Relaxed crystal structures

InGa2AlO6 (Pna21), relaxed in r2SCAN+rVV10:
{"group": "Pna2_1", "cell": {"a": 5.043, "b": 8.817, "c": 9.52}, "sites": [["Ga", "4a", 0.1774, 0.0245, 0], ["In", "4a", 0.1954, 0.3579, 0.2161], ["Ga", "4a", 0.1783, 0.3456, 0.7998], ["Al", "4a", 0.1901, 0.6672, 0.9968], ["O", "4a", 0.0233, 0.1644, 0.8596], ["O", "4a", 0.0023, 0.491, 0.3799], ["O", "4a", 0.0184, 0.8161, 0.8871], ["O", "4a", 0.1374, 0.3349, 0.6034], ["O", "4a", 0.1768, 0.6584, 0.6253], ["O", "4a", 0.1413, 0.0203, 0.5908]]}

InGa2AlO6 (Pna21), relaxed in r2SCAN+rVV10:
{"group": "Pna2_1", "cell": {"a": 5.138, "b": 8.816, "c": 9.453}, "sites": [["Ga", "4a", 0.1672, 0.0284, -0.0101], ["In", "4a", 0.1746, 0.3551, 0.2109], ["Al", "4a", 0.1682, 0.3401, 0.8003], ["Ga", "4a", 0.1837, 0.6673, 1], ["O", "4a", -0.0016, 0.1723, 0.8539], ["O", "4a", 0.0118, 0.5026, 0.3719], ["O", "4a", 0.0324, 0.8204, 0.8802], ["O", "4a", 0.1437, 0.3396, 0.6099], ["O", "4a", 0.1867, 0.6604, 0.6175], ["O", "4a", 0.1396, 0.0137, 0.5886]]}

InGa2AlO6 (Pna21), relaxed in r2SCAN+rVV10:
{"group": "Pna2_1", "cell": {"a": 5.117, "b": 8.685, "c": 9.544}, "sites": [["In", "4a", 0.156, 0.0385, 0], ["Ga", "4a", 0.1817, 0.3514, 0.2164], ["Ga", "4a", 0.149, 0.3495, 0.7837], ["Al", "4a", 0.1754, 0.6657, 0.9875], ["O", "4a", -0.0229, 0.1796, 0.8496], ["O", "4a", 0.0106, 0.4798, 0.3613], ["O", "4a", 0.0046, 0.823, 0.8803], ["O", "4a", 0.1492, 0.3307, 0.5915], ["O", "4a", 0.1462, 0.6861, 0.6328], ["O", "4a", 0.1961, 0.0122, 0.6008]]}

Ga3AlO6 (Pna21), relaxed in r2SCAN+rVV10:
{"group": "Pna2_1", "cell": {"a": 4.943, "b": 8.568, "c": 9.222}, "sites": [["Ga", "4a", 0.1788, 0.0296, 0], ["Ga", "4a", 0.1973, 0.3514, 0.2104], ["Ga", "4a", 0.1793, 0.35, 0.7947], ["Al", "4a", 0.1894, 0.6636, 0.9866], ["O", "4a", 0.0256, 0.1664, 0.8571], ["O", "4a", 0.0116, 0.4828, 0.366], ["O", "4a", 0.0218, 0.8239, 0.8744], ["O", "4a", 0.1445, 0.3346, 0.5948], ["O", "4a", 0.1504, 0.6704, 0.6252], ["O", "4a", 0.1554, 0.008, 0.5929]]}

Ga3AlO6 (Pna21), relaxed in r2SCAN+rVV10:
{"group": "Pna2_1", "cell": {"a": 5.004, "b": 8.533, "c": 9.138}, "sites": [["Al", "4a", 0.1813, 0.024, 0], ["Ga", "4a", 0.1899, 0.3489, 0.2073], ["Ga", "4a", 0.1894, 0.3487, 0.8055], ["Ga", "4a", 0.1895, 0.6613, 0.9922], ["O", "4a", 0.0352, 0.1634, 0.8653], ["O", "4a", 0.0209, 0.4882, 0.3693], ["O", "4a", 0.0382, 0.8316, 0.8752], ["O", "4a", 0.156, 0.3438, 0.6031], ["O", "4a", 0.1582, 0.6641, 0.6246], ["O", "4a", 0.1389, 0.001, 0.5949]]}

InGa2AlO6 (Pna21), relaxed in r2SCAN+rVV10:
{"group": "Pna2_1", "cell": {"a": 5.148, "b": 8.719, "c": 9.407}, "sites": [["Al", "4a", 0.1736, 0.0177, 0], ["In", "4a", 0.1756, 0.354, 0.212], ["Ga", "4a", 0.1849, 0.3434, 0.8107], ["Ga", "4a", 0.184, 0.6646, 0.0027], ["O", "4a", 0.0268, 0.1604, 0.8671], ["O", "4a", 0.0148, 0.4958, 0.3826], ["O", "4a", 0.0408, 0.8264, 0.8867], ["O", "4a", 0.1515, 0.3429, 0.6109], ["O", "4a", 0.1892, 0.6536, 0.6212], ["O", "4a", 0.1314, 0.0133, 0.5927]]}

InGa2AlO6 (Pna21), relaxed in r2SCAN:
{"group": "Pna2_1", "cell": {"a": 5.161, "b": 8.738, "c": 9.436}, "sites": [["Al", "4a", 0.1732, 0.0179, 0], ["In", "4a", 0.1753, 0.354, 0.212], ["Ga", "4a", 0.1842, 0.3434, 0.8108], ["Ga", "4a", 0.1836, 0.6646, 0.003], ["O", "4a", 0.0259, 0.1606, 0.867], ["O", "4a", 0.0156, 0.496, 0.3825], ["O", "4a", 0.0424, 0.8262, 0.8872], ["O", "4a", 0.1514, 0.3428, 0.6112], ["O", "4a", 0.1896, 0.6535, 0.6214], ["O", "4a", 0.1323, 0.0128, 0.5918]]}

InGa2AlO6 (Pbcn), relaxed in r2SCAN:
{"group": "Pbcn", "cell": {"a": 9.34, "b": 9.092, "c": 5.123}, "sites": [["In", "4c", 0, 0.094, 0.25], ["Ga", "8d", 0.1905, 0.4062, 0.2378], ["Al", "4c", 0, 0.7193, 0.25], ["O", "8d", 0.1074, 0.2602, 0.0466], ["O", "8d", 0.1192, 0.0996, 0.6187], ["O", "8d", 0.1311, 0.4151, 0.5858]]}

LiGaAlSbO6 (Pna21), relaxed in r2SCAN:
{"group": "Pna2_1", "cell": {"a": 5.109, "b": 8.692, "c": 9.233}, "sites": [["Sb", "4a", 0.1667, 0.0104, 0.99], ["Ga", "4a", 0.1792, 0.3498, 0.2077], ["Al", "4a", 0.1771, 0.3451, 0.7957], ["Li", "4a", 0.1696, 0.67, 0.9944], ["O", "4a", 0.009, 0.1755, 0.8544], ["O", "4a", 0.0238, 0.502, 0.3544], ["O", "4a", 0.0566, 0.8411, 0.8565], ["O", "4a", 0.172, 0.3482, 0.6073], ["O", "4a", 0.1643, 0.6685, 0.617], ["O", "4a", 0.1659, -0.0054, 0.5846]]}

LiZnAlTeO6 (Pna21), relaxed in r2SCAN:
{"group": "Pna2_1", "cell": {"a": 5.147, "b": 8.621, "c": 9.154}, "sites": [["Te", "4a", 0.1683, 0.0082, 0.99], ["Al", "4a", 0.1893, 0.3461, 0.211], ["Zn", "4a", 0.198, 0.3595, 0.8061], ["Li", "4a", 0.1625, 0.6669, 0.9946], ["O", "4a", 0.0482, 0.1665, 0.8672], ["O", "4a", 0.0392, 0.4793, 0.3552], ["O", "4a", 0.042, 0.8433, 0.8535], ["O", "4a", 0.1825, 0.347, 0.5983], ["O", "4a", 0.1535, 0.6665, 0.6218], ["O", "4a", 0.1565, -0.0113, 0.5887]]}

LiGaAlSbO6 (Pna21), relaxed in r2SCAN+rVV10:
{"group": "Pna2_1", "cell": {"a": 5.107, "b": 8.578, "c": 9.129}, "sites": [["Sb", "4a", 0.1558, 0.0083, 0.99], ["Al", "4a", 0.1781, 0.3398, 0.2092], ["Ga", "4a", 0.1761, 0.3551, 0.7963], ["Li", "4a", 0.1595, 0.6656, 0.99], ["O", "4a", 0.0174, 0.172, 0.8549], ["O", "4a", 0.0381, 0.4865, 0.35], ["O", "4a", 0.0441, 0.8375, 0.8469], ["O", "4a", 0.1811, 0.3403, 0.5991], ["O", "4a", 0.1619, 0.6672, 0.6173], ["O", "4a", 0.1792, -0.0146, 0.5843]]}

LiInAlSbO6 (Pna21), relaxed in r2SCAN+rVV10:
{"group": "Pna2_1", "cell": {"a": 5.29, "b": 8.856, "c": 9.421}, "sites": [["Sb", "4a", 0.1547, 0.0043, 0.987], ["In", "4a", 0.147, 0.3529, 0.2065], ["Al", "4a", 0.1713, 0.3379, 0.7975], ["Li", "4a", 0.1595, 0.6737, 1.007], ["O", "4a", -0.0013, 0.1709, 0.8516], ["O", "4a", 0.0281, 0.515, 0.3626], ["O", "4a", 0.0607, 0.8338, 0.8615], ["O", "4a", 0.1724, 0.353, 0.6108], ["O", "4a", 0.2004, 0.6643, 0.603], ["O", "4a", 0.1628, 0.007, 0.58]]}

MgGaAlSnO6 (Pna21), relaxed in r2SCAN:
{"group": "Pna2_1", "cell": {"a": 5.123, "b": 8.84, "c": 9.423}, "sites": [["Sn", "4a", 0.1802, 0.0283, 0.992], ["Ga", "4a", 0.1975, 0.3527, 0.2094], ["Al", "4a", 0.1707, 0.3442, 0.7884], ["Mg", "4a", 0.1914, 0.6649, 0.9852], ["O", "4a", -0.0027, 0.1813, 0.8498], ["O", "4a", 0.0069, 0.4978, 0.3542], ["O", "4a", 0.0516, 0.8405, 0.8659], ["O", "4a", 0.1512, 0.3454, 0.6026], ["O", "4a", 0.141, 0.6769, 0.6251], ["O", "4a", 0.1544, -0.002, 0.5944]]}
